Relaxed structures: Fm-3m MgS(100) on P21/c La2Si2O7(011)

6 cells of MgS(100) on 1 of La2Si2O7(011), with [001] along [100]; the film is strained by +4.7% and +1.5% in the plane and −1.5% along its normal. The learned potential PET-MAD placed the film on the substrate, for up to three pairs of terminations. DFT then relaxed up to 6 Å on each side of the interface, with the rest of the substrate held and the rest of the film rigid, and the same atoms of each slab alone.

The interface (24 La, 42 Mg, 84 O, 42 S and 24 Si atoms), relaxed in r2SCAN+rVV10:
216
Lattice="5.4243 0 0 -0.0936 15.7818 0 0 0 51.84" pbc="T T F"
La 4.159 8.813 6.75
La 4.361 2.788 6.956
O 2.598 10.458 6.968
O 1.254 2.454 7.184
O -0.059 10.707 7.327
O 0.51 7.665 7.409
O 4.003 0.796 7.569
La 3.93 12.674 7.96
Si 1.398 10.665 8.061
O 2.923 4.249 8.155
O 0.158 4.462 8.226
O 3.037 7.548 8.274
Si 1.486 3.535 8.359
O 5.3 14.545 8.634
Si 1.482 7.847 8.7
O 1.75 12.05 8.792
Si 4.056 15.571 8.816
O 2.789 14.564 8.95
O 1.398 9.43 9.13
La 4.201 5.778 9.601
O 1.453 2.929 9.901
O 0.997 6.945 9.934
O 4.534 12.316 10.046
O 4.272 0.711 10.165
La 1.281 13.653 10.541
O 3.96 10.018 11.121
Si 1.524 3.777 11.288
O 2.748 4.847 11.287
O 3.736 7.356 11.374
Si 4.138 11.605 11.434
O 0.158 4.639 11.568
Si 4.211 0.273 11.715
Si 3.972 8.756 12.111
O 2.79 12.223 12.1
O -0.082 15.005 12.065
O 2.753 15.262 12.142
La 1.401 6.818 12.265
O -0.044 11.924 12.43
O 1.871 2.879 12.579
O 4.497 1.539 12.671
O 5.337 8.669 13.006
O 2.748 8.839 13.214
La 4.075 3.812 13.405
La 1.358 0.878 13.564
La 4.066 13.662 13.838
La 1.349 10.728 13.997
O 2.677 5.701 14.188
O 0.087 5.87 14.396
O 0.927 13.001 14.731
O 3.553 11.661 14.822
O 0.044 2.616 14.972
La 4.023 7.722 15.136
O 2.634 2.317 15.302
Si 1.452 5.784 15.291
O 2.578 15.059 15.26
O -0.011 15.317 15.337
Si 1.214 14.267 15.686
O 5.299 9.881 15.793
Si 1.278 2.92 15.984
O 1.738 7.153 16.091
Si 3.943 10.743 16.087
O 2.71 9.691 16.197
O 1.448 4.509 16.293
La 4.108 0.986 16.777
O 1.217 13.835 17.248
O 0.888 2.108 17.32
O 4.537 7.585 17.362
O 4.113 11.64 17.433
La 1.317 8.707 17.905
O 3.976 5.184 18.389
O 2.715 0.002 18.485
O 3.686 2.54 18.591
Si 1.388 14.732 18.595
Si 4.147 6.773 18.698
O 0.031 15.594 18.889
Si 4.117 11.208 18.996
O 5.342 10.158 19.345
Si 3.973 3.909 19.39
O 2.79 7.377 19.38
O 2.753 10.415 19.422
La 1.401 1.971 19.546
O 5.38 7.077 19.71
O 1.778 13.814 19.86
O 4.404 12.474 19.951
O 5.337 3.823 20.286
O 2.748 3.993 20.494
La 3.982 14.747 20.685
La 1.264 11.813 20.844
La 4.066 8.816 21.118
La 1.349 5.881 21.277
O 2.677 0.854 21.468
O 0.087 1.024 21.676
O 0.927 8.154 22.011
O 3.553 6.814 22.102
O -0.049 13.551 22.252
La 4.023 2.875 22.416
Si 1.448 0.95 22.54
O 2.578 10.213 22.54
O 0.011 10.431 22.636
O 2.487 13.288 22.579
Si 1.234 9.399 22.997
O 5.287 5.076 23.121
O 1.676 2.385 23.22
Si 1.159 13.91 23.288
O 2.706 4.84 23.356
Si 3.914 5.922 23.389
O 1.361 15.512 23.587
La 4.06 11.956 23.999
O 1.219 8.91 24.606
O 0.617 13.257 24.637
O 3.936 6.747 24.805
O 4.405 2.836 24.861
La 1.29 3.91 24.998
O 2.497 11.055 25.453
O 3.189 13.722 25.487
Si 1.275 10.08 25.794
O 4.239 0.44 25.861
O -0.057 10.959 25.875
Si 3.827 2.035 26.137
O 2.224 2.111 26.241
O 0.077 5.328 26.335
Si 4.092 6.069 26.33
Si 3.758 14.766 26.53
O 2.727 5.26 26.562
La 1.402 12.768 26.732
La 1.395 7.2 26.995
O 5.142 14.296 27.194
O 1.582 9.46 27.282
La 0.856 0.682 27.442
O 4.251 7.282 27.411
O 4.589 2.331 27.543
O 2.583 14.97 27.677
Mg 1.809 9.895 29.352
Mg 4.357 7.417 29.507
Mg 4.426 2.421 29.591
S 4.567 10.034 29.611
S 1.905 2.128 29.725
S 4.607 4.854 29.75
S 1.778 7.281 29.744
S 1.933 12.497 29.695
Mg 2.411 14.991 29.818
Mg 1.885 4.683 29.906
Mg 4.702 12.57 29.935
S 4.862 15.257 29.901
Mg 4.597 9.949 32.197
S 1.885 9.967 32.235
Mg 1.929 2.075 32.288
S 4.65 2.149 32.261
S 1.918 4.739 32.342
Mg 4.632 4.782 32.278
Mg 1.87 7.4 32.329
S 4.579 7.384 32.251
Mg 1.906 12.533 32.318
S 4.622 12.608 32.346
S 1.981 15.213 32.297
Mg 4.694 15.329 32.345
S 1.957 2.1 34.85
Mg 4.669 2.1 34.85
Mg 1.941 4.73 34.85
S 4.653 4.73 34.85
S 1.925 7.361 34.85
Mg 4.638 7.361 34.85
Mg 1.91 9.991 34.85
S 4.622 9.991 34.85
S 1.894 12.621 34.85
Mg 4.606 12.621 34.85
Mg 1.879 15.251 34.85
S 4.591 15.251 34.85
Mg 1.957 2.1 37.401
S 4.669 2.1 37.401
S 1.941 4.73 37.401
Mg 4.653 4.73 37.401
Mg 1.925 7.361 37.401
S 4.638 7.361 37.401
S 1.91 9.991 37.401
Mg 4.622 9.991 37.401
Mg 1.894 12.621 37.401
S 4.606 12.621 37.401
S 1.879 15.251 37.401
Mg 4.591 15.251 37.401
S 1.957 2.1 39.952
Mg 4.669 2.1 39.952
Mg 1.941 4.73 39.952
S 4.653 4.73 39.952
S 1.925 7.361 39.952
Mg 4.638 7.361 39.952
Mg 1.91 9.991 39.952
S 4.622 9.991 39.952
S 1.894 12.621 39.952
Mg 4.606 12.621 39.952
Mg 1.879 15.251 39.952
S 4.591 15.251 39.952
Mg 1.964 2.1 42.545
S 4.668 2.097 42.475
S 1.94 4.728 42.475
Mg 4.66 4.73 42.545
Mg 1.932 7.361 42.545
S 4.636 7.358 42.475
S 1.909 9.988 42.475
Mg 4.629 9.991 42.545
Mg 1.901 12.621 42.545
S 4.605 12.618 42.475
S 1.878 15.249 42.475
Mg 4.598 15.251 42.545
Mg 4.671 2.101 44.946
Mg 1.943 4.731 44.946
Mg 4.64 7.361 44.946
Mg 1.912 9.992 44.946
Mg 4.608 12.622 44.946
Mg 1.881 15.252 44.946
S 1.958 2.098 45.121
S 4.654 4.728 45.121
S 1.926 7.358 45.121
S 4.623 9.989 45.121
S 1.895 12.619 45.121
S 4.592 15.249 45.121

The strained slab of Fm-3m MgS(100) alone (42 Mg and 42 S atoms), relaxed in r2SCAN+rVV10:
84
Lattice="5.4243 0 0 -0.0936 15.7818 0 0 0 28.8" pbc="T T F"
S 1.96 2.091 6.68
S 4.657 4.721 6.68
S 1.929 7.352 6.68
S 4.626 9.982 6.68
S 1.898 12.612 6.68
S 4.594 15.243 6.68
Mg 4.671 2.093 6.855
Mg 1.944 4.724 6.855
Mg 4.64 7.354 6.855
Mg 1.913 9.984 6.855
Mg 4.609 12.615 6.855
Mg 1.881 15.245 6.855
Mg 1.961 2.092 9.256
S 4.672 2.091 9.325
S 1.945 4.721 9.325
Mg 4.657 4.723 9.256
Mg 1.929 7.353 9.256
S 4.641 7.352 9.325
S 1.913 9.982 9.325
Mg 4.626 9.983 9.256
Mg 1.898 12.613 9.256
S 4.61 12.612 9.325
S 1.882 15.242 9.325
Mg 4.595 15.244 9.256
S 1.96 2.093 11.849
Mg 4.672 2.093 11.849
Mg 1.944 4.724 11.849
S 4.656 4.724 11.849
S 1.929 7.354 11.849
Mg 4.641 7.354 11.849
Mg 1.913 9.984 11.849
S 4.625 9.984 11.849
S 1.897 12.615 11.849
Mg 4.61 12.615 11.849
Mg 1.882 15.245 11.849
S 4.594 15.245 11.849
Mg 1.96 2.093 14.4
S 4.672 2.093 14.4
S 1.944 4.724 14.4
Mg 4.656 4.724 14.4
Mg 1.929 7.354 14.4
S 4.641 7.354 14.4
S 1.913 9.984 14.4
Mg 4.625 9.984 14.4
Mg 1.897 12.615 14.4
S 4.61 12.615 14.4
S 1.882 15.245 14.4
Mg 4.594 15.245 14.4
S 1.96 2.093 16.951
Mg 4.672 2.093 16.951
Mg 1.944 4.724 16.951
S 4.656 4.724 16.951
S 1.929 7.354 16.951
Mg 4.641 7.354 16.951
Mg 1.913 9.984 16.951
S 4.625 9.984 16.951
S 1.897 12.615 16.951
Mg 4.61 12.615 16.951
Mg 1.882 15.245 16.951
S 4.594 15.245 16.951
Mg 1.967 2.093 19.544
S 4.671 2.091 19.474
S 1.943 4.721 19.474
Mg 4.663 4.724 19.544
Mg 1.936 7.354 19.544
S 4.64 7.351 19.474
S 1.912 9.982 19.474
Mg 4.632 9.984 19.544
Mg 1.904 12.615 19.544
S 4.608 12.612 19.474
S 1.881 15.242 19.474
Mg 4.601 15.245 19.544
Mg 4.674 2.094 21.945
Mg 1.946 4.724 21.945
Mg 4.643 7.355 21.945
Mg 1.915 9.985 21.945
Mg 4.612 12.615 21.945
Mg 1.884 15.246 21.945
S 1.961 2.091 22.12
S 4.658 4.721 22.12
S 1.93 7.352 22.12
S 4.626 9.982 22.12
S 1.899 12.612 22.12
S 4.595 15.243 22.12
